Relaxed surfaces of GaC3Hf4 (R-3m)

Miller indices refer to the conventional cell with roughly a = 3.3 Å, c = 36.8 Å. A slab's termination, or an adsorbate's site, needn't be the most stable one. Unless it was free, the lattice is the bulk crystal's, which may come from another functional.

A (01-15) slab (24 C, 8 Ga and 32 Hf atoms), relaxed in r2SCAN:
64
Lattice="6.5811 0 0 1.6453 13.1138 0 0 0 25.625" pbc="T T F"
Hf 3.253 10.535 7.689
Hf 6.621 10.535 7.688
Ga 1.648 12.741 7.92
C 4.937 9.22 8.027
C 1.646 9.196 8.075
Hf 3.291 7.608 8.645
Hf 6.582 7.609 8.646
C 1.645 6.098 8.895
C 4.936 6.096 8.887
Hf 3.289 4.58 9.358
Hf 6.582 4.583 9.357
C 1.653 2.935 9.586
C 4.927 2.936 9.589
Hf 3.289 1.512 9.944
Hf 6.58 1.526 9.943
Ga 6.54 12.192 9.948
Ga 3.332 12.19 9.951
Hf 1.647 9.769 10.339
Hf 4.937 9.757 10.323
C 3.289 8.277 10.79
C 6.584 8.277 10.791
Hf 1.646 6.636 11.198
Hf 4.937 6.635 11.191
C 3.291 5.041 11.514
C 6.581 5.04 11.512
Hf 1.647 3.469 11.884
Hf 4.934 3.468 11.884
C 3.29 1.769 12.168
C 6.58 1.766 12.188
Hf 1.638 0.297 12.583
Hf 4.942 0.297 12.582
Ga 4.936 11.031 12.827
Ga 1.645 11.068 12.798
Hf 3.298 8.688 13.042
Hf 6.575 8.689 13.042
C 4.937 7.22 13.437
C 1.646 7.217 13.457
Hf 3.289 5.516 13.741
Hf 6.583 5.517 13.741
C 1.645 3.944 14.111
C 4.936 3.946 14.113
Hf 3.29 2.349 14.427
Hf 6.58 2.351 14.434
C 1.647 0.708 14.835
C 4.933 0.708 14.834
Hf 1.644 12.342 15.302
Hf 4.934 12.33 15.286
Hf 1.647 7.473 15.681
Hf 4.937 7.46 15.682
Ga 3.249 9.909 15.674
Ga 6.622 9.907 15.677
C 6.59 6.05 16.036
C 3.283 6.05 16.039
Hf 1.646 4.405 16.267
Hf 4.935 4.403 16.268
C 3.291 2.888 16.73
C 6.581 2.889 16.737
Hf 1.644 1.377 16.98
Hf 4.935 1.377 16.979
C 1.644 12.879 17.598
C 4.935 12.903 17.55
Ga 4.934 9.358 17.705
Hf 3.328 11.564 17.936
Hf 6.541 11.565 17.937
